Relaxed surfaces of F4Li3Ag2 (P3m1)

Miller indices refer to the conventional cell with roughly a = 3.0 Å, c = 13.3 Å. A slab's termination, or an adsorbate's site, needn't be the most stable one. Unless it was free, the lattice is the bulk crystal's, which may come from another functional.

A (10-10) slab (8 Ag, 16 F and 12 Li atoms), relaxed in r2SCAN with the first 13 atoms held:
36
Lattice="3.0185 0 0 0 13.3268 0 0 0 23.9851" pbc="T T F"
F 0 2.534 10.685
Li 0 4.345 10.685
F 0 7.527 10.685
Ag 0 11.819 10.685
Ag 1.509 9.631 11.557
F 0 0.031 12.428
Li 0 1.849 12.428
F 0 5.029 12.428
Li 0 6.839 12.428
F 1.509 2.534 13.3
Li 1.509 4.345 13.3
F 1.509 7.527 13.3
Ag 1.509 11.819 13.3
F 0 12.946 7.07
F 0 4.981 7.327
Li 0 6.707 7.431
Li 0 1.318 7.615
Li 1.509 4.191 7.969
F 1.509 2.305 8.055
F 1.509 7.527 8.109
Ag 1.509 11.634 8.123
Ag 0 9.525 9.072
F 1.509 0.078 9.78
F 1.509 4.978 9.825
Li 1.509 6.782 9.84
Li 1.509 1.86 9.9
Ag 0 9.609 13.999
Li 1.509 1.798 15.135
F 1.509 5.041 15.072
Li 1.509 6.865 15.092
F 1.509 13.279 15.253
Li 0 4.247 15.717
F 0 2.539 15.839
F 0 7.575 15.877
Ag 0 11.701 15.93
Ag 1.509 9.486 16.421

A (10-10) slab (16 Ag, 32 F and 24 Li atoms), relaxed in r2SCAN with the first 34 atoms held:
72
Lattice="3.0185 0 0 0 26.6536 0 0 0 24.8565" pbc="T T F"
F 0 0.031 10.685
Li 0 1.849 10.685
F 0 5.029 10.685
Li 0 6.839 10.685
F 0 13.358 10.685
Li 0 15.175 10.685
F 0 18.355 10.685
Li 0 20.166 10.685
F 1.509 2.534 11.557
Li 1.509 4.345 11.557
F 1.509 7.527 11.557
Ag 1.509 11.819 11.557
F 1.509 15.861 11.557
Li 1.509 17.672 11.557
F 1.509 20.854 11.557
Ag 1.509 25.146 11.557
Ag 0 9.631 12.428
Ag 0 22.958 12.428
F 1.509 0.031 13.3
Li 1.509 1.849 13.3
F 1.509 5.029 13.3
Li 1.509 6.839 13.3
F 1.509 13.358 13.3
Li 1.509 15.175 13.3
F 1.509 18.355 13.3
Li 1.509 20.166 13.3
F 0 2.534 14.171
Li 0 4.345 14.171
F 0 7.527 14.171
Ag 0 11.819 14.171
F 0 15.861 14.171
Li 0 17.672 14.171
F 0 20.854 14.171
Ag 0 25.146 14.171
Ag 0 9.518 7.552
F 1.509 13.273 7.833
F 1.509 26.247 7.876
F 1.509 4.723 8.126
F 1.509 18.386 8.163
Li 1.509 6.429 8.321
Li 1.509 14.963 8.267
Li 1.509 20.112 8.26
Li 1.509 1.302 8.351
Ag 0 11.872 8.826
F 0 2.215 8.873
Li 0 4.082 8.857
F 0 7.268 8.852
F 0 15.782 8.894
Li 0 17.659 8.874
F 0 20.899 8.95
Ag 0 24.964 8.974
Ag 1.509 9.69 9.898
Ag 1.509 22.874 9.947
Ag 1.509 22.945 14.878
Ag 1.509 9.558 15.043
F 0 18.476 15.921
Li 0 1.871 16.01
F 0 5.139 15.96
Li 0 7.025 16.022
Li 0 20.273 15.962
F 0 0.005 16.113
Li 0 15.237 16.17
F 1.509 7.875 16.503
Ag 1.509 11.888 16.474
Li 1.509 4.348 16.592
Li 1.509 17.744 16.608
F 1.509 2.624 16.692
F 1.509 16.053 16.722
F 1.509 20.992 16.747
F 0 13.486 16.751
Ag 1.509 25.097 16.785
Ag 0 22.892 17.307

A (10-11) slab (8 Ag, 16 F and 12 Li atoms), relaxed in r2SCAN with the first 15 atoms held:
36
Lattice="3.0185 0 0 1.5093 13.5807 0 0 0 24.3938" pbc="T T F"
Ag 1.509 11.43 10.324
F 1.509 4.431 10.727
Ag 3.019 9.115 10.758
F 3.019 1.816 11.102
Li 1.509 6.208 11.076
Li 3.019 3.593 11.451
F 3.019 6.716 12.063
F 1.509 12.605 12.33
Li 3.019 0.808 12.68
Ag 3.019 10.927 12.889
F 3.019 3.928 13.292
Ag 1.509 8.612 13.323
Li 3.019 5.705 13.641
F 1.509 1.313 13.667
Li 1.509 3.09 14.016
F 1.509 13.097 6.979
Ag 3.019 11.59 7.707
Li 3.019 1.059 7.882
F 3.019 4.607 8.189
Ag 1.509 9.404 8.386
F 1.509 1.954 8.483
Li 1.509 3.788 8.739
Li 3.019 6.246 8.674
F 1.509 7.044 9.337
F 3.019 13.102 9.69
Li 1.509 1.242 10.222
F 1.509 6.304 14.462
F 3.019 12.108 15.111
Li 1.509 0.372 15.372
Ag 1.509 10.445 15.427
Ag 3.019 8.162 15.759
F 1.509 3.634 15.902
F 3.018 1.035 16.155
Li 1.509 5.488 16.231
Li 3.019 2.741 16.397
F 3.019 6.246 16.847

A (11-21) slab (14 Ag, 28 F and 21 Li atoms), relaxed in r2SCAN with the first 24 atoms held:
63
Lattice="5.2282 0 0 2.6141 13.412 0 0 0 24.661" pbc="T T F"
Ag 4.357 11.235 10.446
F 2.614 12.763 10.619
Li 5.228 1.157 10.823
F 1.743 1.839 10.9
Li 1.743 3.638 11.104
F 5.228 4.317 11.181
Li 5.228 6.116 11.385
F 1.743 6.8 11.462
Ag 3.485 8.89 11.699
Ag 6.971 11.065 11.945
F 5.228 12.593 12.118
Li 2.614 0.988 12.323
F 4.357 1.669 12.4
Li 4.357 3.468 12.604
F 2.614 4.148 12.681
Li 2.614 5.946 12.885
F 4.357 6.63 12.962
Ag 6.1 8.72 13.199
Ag 4.357 10.895 13.445
F 2.614 12.424 13.618
Li 5.228 0.818 13.823
F 1.743 1.499 13.9
Li 1.743 3.298 14.104
F 5.228 3.978 14.18
F 2.643 12.833 7.301
Ag 4.287 11.362 7.51
Ag 5.944 9.243 7.578
F 1.693 2.074 7.928
Li 5.423 1.094 7.977
Li 1.616 3.787 8.195
F 5.268 4.622 8.206
Li 5.363 6.318 8.516
F 1.726 7.181 8.482
Ag 3.382 9.142 8.842
Ag 6.925 11.421 8.908
F 5.189 12.953 9.008
Li 2.642 1.319 9.298
F 4.403 1.917 9.33
Li 4.362 3.752 9.544
F 2.607 4.438 9.625
Li 2.615 6.253 9.851
F 4.354 6.915 9.92
Ag 6.076 9.052 10.339
Li 5.195 5.768 14.38
F 1.705 6.434 14.373
Ag 3.463 8.486 14.639
Ag 6.945 10.73 15.006
F 5.263 12.337 15.194
Li 2.644 0.717 15.377
F 4.404 1.309 15.453
Li 4.341 3.16 15.675
F 2.585 3.828 15.724
Li 2.521 5.681 15.918
F 4.233 6.372 15.853
Ag 6.07 8.337 15.998
Ag 4.364 10.493 16.291
Li 0.179 0.208 16.596
F 2.672 11.825 16.841
F 1.661 1.186 16.853
Li 1.552 2.931 16.972
F 5.245 3.834 17.132
Li 5.202 5.591 17.226
F 1.485 6.534 17.173

A (11-20) slab (14 Ag, 28 F and 21 Li atoms), relaxed in r2SCAN with the first 27 atoms held:
63
Lattice="5.2282 0 0 0 13.3268 0 0 0 23.4556" pbc="T T F"
F 0 0.031 10.219
Li 0 1.849 10.219
F 1.743 2.534 10.219
Li 1.743 4.345 10.219
F 0 5.029 10.219
Li 0 6.839 10.219
F 1.743 7.527 10.219
Ag 3.485 9.631 10.219
Ag 1.743 11.819 10.219
F 2.614 0.031 11.728
Li 2.614 1.849 11.728
F 4.357 2.534 11.728
Li 4.357 4.345 11.728
F 2.614 5.029 11.728
Li 2.614 6.839 11.728
F 4.357 7.527 11.728
Ag 0.871 9.631 11.728
Ag 4.357 11.819 11.728
F 0 0.031 13.237
Li 0 1.849 13.237
F 1.743 2.534 13.237
Li 1.743 4.345 13.237
F 0 5.029 13.237
Li 0 6.839 13.237
F 1.743 7.527 13.237
Ag 3.485 9.631 13.237
Ag 1.743 11.819 13.237
F 5.222 13.144 6.892
F 1.699 2.485 7.229
F 0.087 5.089 7.219
Li 1.639 4.218 7.302
Li 0.214 6.823 7.293
F 1.777 7.708 7.318
Ag 1.678 11.771 7.314
Li 0.183 1.543 7.382
Ag 3.266 9.556 7.487
F 2.615 0.113 8.646
F 4.417 2.497 8.648
Li 4.392 4.344 8.633
Ag 4.291 11.841 8.611
Li 2.652 1.905 8.68
F 2.624 4.993 8.668
Li 2.639 6.823 8.691
F 4.392 7.471 8.662
Ag 0.747 9.613 8.799
Ag 0.747 9.613 14.657
F 2.615 0.113 14.81
Li 2.652 1.905 14.775
F 4.417 2.497 14.807
Li 4.392 4.344 14.822
F 2.624 4.993 14.788
Li 2.639 6.823 14.764
F 4.392 7.471 14.793
Ag 4.291 11.841 14.845
Ag 3.266 9.556 15.969
Li 0.183 1.543 16.074
F 1.777 7.708 16.138
Ag 1.678 11.771 16.141
F 1.699 2.485 16.227
Li 1.639 4.218 16.153
F 0.087 5.089 16.237
Li 0.214 6.823 16.162
F 5.222 13.144 16.563
